Relaxed point defects in SrPtSi3 (I4mm)

Each is one defect in a periodic cell, named by the atoms that it adds and removes. Nearby atoms may have rearranged, and its site needn't be the most stable one. Unless it was free, the lattice is the bulk crystal's, which may come from another functional.

One Sr vacancy (Pt10Si30Sr9), relaxed in r2SCAN:
49
Lattice="-8.6403 4.3202 0 -4.3202 -8.6403 0 -8.6403 -4.3202 9.9094" pbc="T T T"
Si -6.419 -6.542 0.983
Si -10.86 -2.222 0.982
Si -6.481 -2.163 1.031
Si -2.103 -2.105 0.989
Si -6.539 2.214 0.986
Si -6.435 -8.63 2.355
Si -8.64 -6.485 2.396
Si -10.842 -4.319 2.352
Si -6.485 -4.339 2.399
Si -12.959 -2.205 2.36
Si -4.303 -2.174 2.405
Si -8.669 -2.15 2.404
Si -10.798 0.005 2.395
Si -6.469 0.037 2.4
Si -8.642 2.2 2.362
Pt -8.619 -8.645 3.512
Pt -8.661 -4.319 3.507
Pt -12.962 -0.024 3.514
Pt -8.636 0.022 3.514
Pt -12.959 -4.32 3.552
Sr -15.116 -6.479 4.935
Sr -6.485 -2.166 4.939
Sr -10.799 -6.47 4.951
Sr -6.485 -6.483 4.95
Sr -10.8 -2.167 4.95
Si -12.96 -8.648 5.972
Si -8.638 -8.633 5.971
Si -12.949 -4.321 5.998
Si -8.644 -4.322 5.955
Si -12.971 -0.008 5.972
Si -17.275 -6.472 7.349
Si -15.122 -8.638 7.358
Si -10.803 -8.643 7.351
Si -12.963 -6.477 7.359
Si -8.64 -6.394 7.419
Si -15.129 -4.325 7.363
Si -10.715 -4.321 7.431
Si -8.636 -2.231 7.412
Si -12.958 -2.149 7.357
Si -15.206 -0.002 7.418
Pt -19.429 -6.474 8.465
Pt -15.122 -6.481 8.479
Pt -10.808 -6.491 8.471
Pt -15.114 -2.168 8.47
Pt -10.804 -2.149 8.469
Sr -17.288 -8.648 9.903
Sr -12.953 -8.647 9.902
Sr -17.29 -4.317 9.902
Sr -12.956 -4.313 9.9

One Pt vacancy (Pt9Si30Sr10), relaxed in r2SCAN:
49
Lattice="-8.6403 4.3202 0 -4.3202 -8.6403 0 -8.6403 -4.3202 9.9094" pbc="T T T"
Sr -8.646 -4.308 0.021
Sr -4.346 -4.338 0.006
Sr -8.619 0.023 0.001
Si -2.203 -2.218 0.954
Si -10.757 -2.094 0.952
Si -6.45 -6.548 1.089
Si -6.487 -2.157 1.056
Si -6.517 2.232 1.082
Si -6.431 -8.834 2.4
Si -8.638 -6.477 2.43
Si -6.489 -4.347 2.434
Si -10.868 -4.11 2.418
Si -12.764 -2.233 2.417
Si -4.312 -2.19 2.414
Si -8.662 -2.119 2.419
Si -10.803 0.001 2.399
Si -6.473 0.038 2.424
Si -8.815 2.238 2.41
Pt -8.612 -8.663 3.512
Pt -8.674 -4.287 3.516
Pt -12.951 -0.044 3.525
Pt -8.656 0.052 3.52
Sr -10.849 -6.425 4.914
Sr -15.076 -2.206 4.92
Sr -6.48 -2.154 4.932
Sr -15.109 -6.46 4.995
Sr -10.819 -2.171 5.006
Si -12.972 -8.652 5.977
Si -8.655 -8.623 5.963
Si -8.617 -4.33 5.97
Si -12.96 0.014 5.986
Si -12.964 -4.312 6.245
Si -10.797 -8.642 7.324
Si -8.637 -6.483 7.339
Si -15.112 0.01 7.345
Si -15.139 -8.648 7.392
Si -17.281 -6.47 7.351
Si -12.975 -6.518 7.407
Si -15.152 -4.297 7.43
Si -10.762 -4.322 7.41
Si -12.962 -2.126 7.445
Si -8.634 -2.147 7.356
Pt -19.432 -6.466 8.445
Pt -15.145 -6.488 8.501
Pt -10.793 -6.51 8.455
Pt -10.776 -2.157 8.527
Pt -15.145 -2.118 8.516
Sr -12.967 -4.325 9.887
Sr -8.637 -4.313 9.877

One Si vacancy (Pt10Si29Sr10), relaxed in r2SCAN:
49
Lattice="-8.6403 4.3202 0 -4.3202 -8.6403 0 -8.6403 -4.3202 9.9094" pbc="T T T"
Sr -12.958 -4.314 0.039
Sr -4.322 -4.329 0.031
Si -6.506 -2.208 1.013
Si -2.169 -2.161 1.014
Si -10.693 -2.126 1.05
Si -6.455 2.208 1.018
Si -6.578 -6.516 1.055
Si -6.431 -8.632 2.426
Si -8.656 -6.496 2.409
Si -6.429 -4.394 2.419
Si -10.843 -4.244 2.416
Si -4.362 -2.158 2.369
Si -8.619 -2.147 2.406
Si -10.851 -0.002 2.426
Si -6.479 0.001 2.397
Si -8.602 2.154 2.371
Pt -8.634 -8.664 3.509
Pt -8.638 -4.319 3.487
Pt -8.648 0.02 3.505
Pt -12.95 -4.428 3.589
Pt -12.969 0.109 3.596
Sr -6.462 -6.485 4.914
Sr -10.823 -2.155 4.911
Sr -15.119 -6.481 4.96
Sr -10.785 -6.479 4.953
Sr -6.495 -2.159 4.952
Si -8.637 -4.316 5.94
Si -12.959 -8.647 5.963
Si -8.643 -8.648 5.975
Si -12.952 -4.298 6.002
Si -12.958 -0.017 6.006
Si -15.074 -8.653 7.376
Si -10.814 -8.643 7.375
Si -17.296 -6.465 7.362
Si -12.963 -6.495 7.358
Si -8.633 -6.466 7.357
Si -15.141 -4.316 7.364
Si -10.757 -4.319 7.372
Si -12.941 -2.163 7.377
Si -8.641 -2.164 7.35
Si -15.17 0.006 7.367
Pt -19.456 -6.48 8.507
Pt -15.126 -6.486 8.465
Pt -10.798 -6.479 8.467
Pt -15.116 -2.15 8.469
Pt -10.776 -2.169 8.514
Sr -17.279 -8.641 9.878
Sr -17.253 -4.294 9.895
Sr -12.993 -4.345 9.888
